Relaxed surfaces of Sc2HfN3 (P-3m1)

Miller indices refer to the conventional cell with roughly a = 3.2 Å, c = 7.8 Å. A slab's termination, or an adsorbate's site, needn't be the most stable one. Unless it was free, the lattice is the bulk crystal's, which may come from another functional.

A (10-12) slab with O added as an adsorbate (8 Hf, 24 N, 1 O and 16 Sc atoms), relaxed in RPBE with the first 24 atoms held:
49
Lattice="6.437 0 0 0 9.6626 0 0 0 21.8671" pbc="T T F"
N 0 3.218 6.281
N 3.219 3.218 6.281
Sc 1.609 4.793 6.346
Sc 4.828 4.793 6.346
N 0 6.492 6.277
N 3.219 6.492 6.277
N 0 9.607 6.257
N 3.219 9.607 6.257
Sc 1.609 1.644 6.355
Sc 4.828 1.644 6.355
Hf 1.609 8.07 6.383
Hf 4.828 8.07 6.383
N 1.609 1.608 8.524
N 4.828 1.608 8.524
Sc 0 3.214 8.547
Sc 3.219 3.214 8.547
N 1.609 4.843 8.522
N 4.828 4.843 8.522
N 1.609 8.048 8.489
N 4.828 8.048 8.489
Sc 0 0.04 8.581
Sc 3.219 0.04 8.581
Hf 0 6.422 8.574
Hf 3.219 6.422 8.574
N 0 3.267 10.746
N 3.219 0.008 10.829
Sc 1.58 1.613 10.838
Sc 4.857 1.614 10.838
Hf 1.575 4.813 10.848
Hf 4.862 4.813 10.848
N 3.219 6.422 10.826
Sc 1.604 8.078 10.832
Sc 4.833 8.078 10.832
N 0 0.021 10.857
N 3.219 3.237 10.904
N 0 6.424 10.852
Hf 3.219 3.19 13.036
N 1.647 4.82 13.04
N 4.79 4.82 13.04
Sc 3.219 6.478 13.041
Sc 0 9.641 13.046
Sc 3.219 9.656 13.026
N 1.653 1.642 13.074
N 4.784 1.642 13.074
Sc 0 6.494 13.053
N 1.602 8.058 13.064
N 4.835 8.058 13.064
Hf 0 3.215 13.565
O 0.002 3.266 15.372

A (10-12) slab with O added as an adsorbate (8 Hf, 24 N, 1 O and 16 Sc atoms), relaxed in RPBE with the first 24 atoms held:
49
Lattice="6.437 0 0 0 9.6626 0 0 0 21.8671" pbc="T T F"
N 0 3.218 6.281
N 3.219 3.218 6.281
Sc 1.609 4.793 6.346
Sc 4.828 4.793 6.346
N 0 6.492 6.277
N 3.219 6.492 6.277
N 0 9.607 6.257
N 3.219 9.607 6.257
Sc 1.609 1.644 6.355
Sc 4.828 1.644 6.355
Hf 1.609 8.07 6.383
Hf 4.828 8.07 6.383
N 1.609 1.608 8.524
N 4.828 1.608 8.524
Sc 0 3.214 8.547
Sc 3.219 3.214 8.547
N 1.609 4.843 8.522
N 4.828 4.843 8.522
N 1.609 8.048 8.489
N 4.828 8.048 8.489
Sc 0 0.04 8.581
Sc 3.219 0.04 8.581
Hf 0 6.422 8.574
Hf 3.219 6.422 8.574
N 0.018 0.008 10.817
N 3.201 0.008 10.817
Sc 4.828 1.612 10.822
Hf 4.828 4.811 10.845
N 0.009 6.431 10.816
N 3.209 6.431 10.816
Sc 1.609 8.09 10.826
Sc 4.828 8.076 10.79
Sc 1.609 1.631 10.857
N 0 3.251 10.918
N 3.219 3.251 10.918
Hf 1.609 4.805 10.87
N 4.828 1.485 12.91
N 4.828 4.99 12.92
Sc 3.23 6.51 13.01
Sc 6.426 6.51 13.01
N 1.609 8.058 13.039
N 4.828 8.065 13.049
Sc 3.236 9.642 12.997
Sc 6.42 9.642 12.997
N 1.609 4.773 13.128
N 1.609 1.694 13.188
Hf 3.316 3.205 13.309
Hf 6.339 3.205 13.309
O 4.828 3.235 14.714

A (10-12) slab (8 Hf, 24 N and 16 Sc atoms), relaxed in RPBE with the first 24 atoms held:
48
Lattice="6.437 0 0 0 9.6626 0 0 0 21.8671" pbc="T T F"
N 0 3.218 6.281
N 3.219 3.218 6.281
Sc 1.609 4.793 6.346
Sc 4.828 4.793 6.346
N 0 6.492 6.277
N 3.219 6.492 6.277
N 0 9.607 6.257
N 3.219 9.607 6.257
Sc 1.609 1.644 6.355
Sc 4.828 1.644 6.355
Hf 1.609 8.07 6.383
Hf 4.828 8.07 6.383
N 1.609 1.608 8.524
N 4.828 1.608 8.524
Sc 0 3.214 8.547
Sc 3.219 3.214 8.547
N 1.609 4.843 8.522
N 4.828 4.843 8.522
N 1.609 8.048 8.489
N 4.828 8.048 8.489
Sc 0 0.04 8.581
Sc 3.219 0.04 8.581
Hf 0 6.422 8.574
Hf 3.219 6.422 8.574
N 0 0.016 10.843
N 3.219 0.016 10.843
Sc 1.609 1.583 10.787
Sc 4.828 1.583 10.787
Hf 1.609 4.864 10.794
Hf 4.828 4.864 10.794
N 0 6.441 10.845
N 3.219 6.441 10.845
Sc 1.609 8.07 10.82
Sc 4.828 8.07 10.82
N 0 3.236 10.877
N 3.219 3.237 10.878
Hf 0 3.216 12.984
Hf 3.219 3.216 12.984
Sc 0 6.492 13.023
Sc 3.219 6.491 13.022
Sc 0 9.641 13.013
Sc 3.219 9.641 13.013
N 1.61 1.678 13.111
N 4.828 1.678 13.111
N 1.61 4.793 13.093
N 4.828 4.793 13.093
N 1.609 8.069 13.087
N 4.828 8.069 13.087
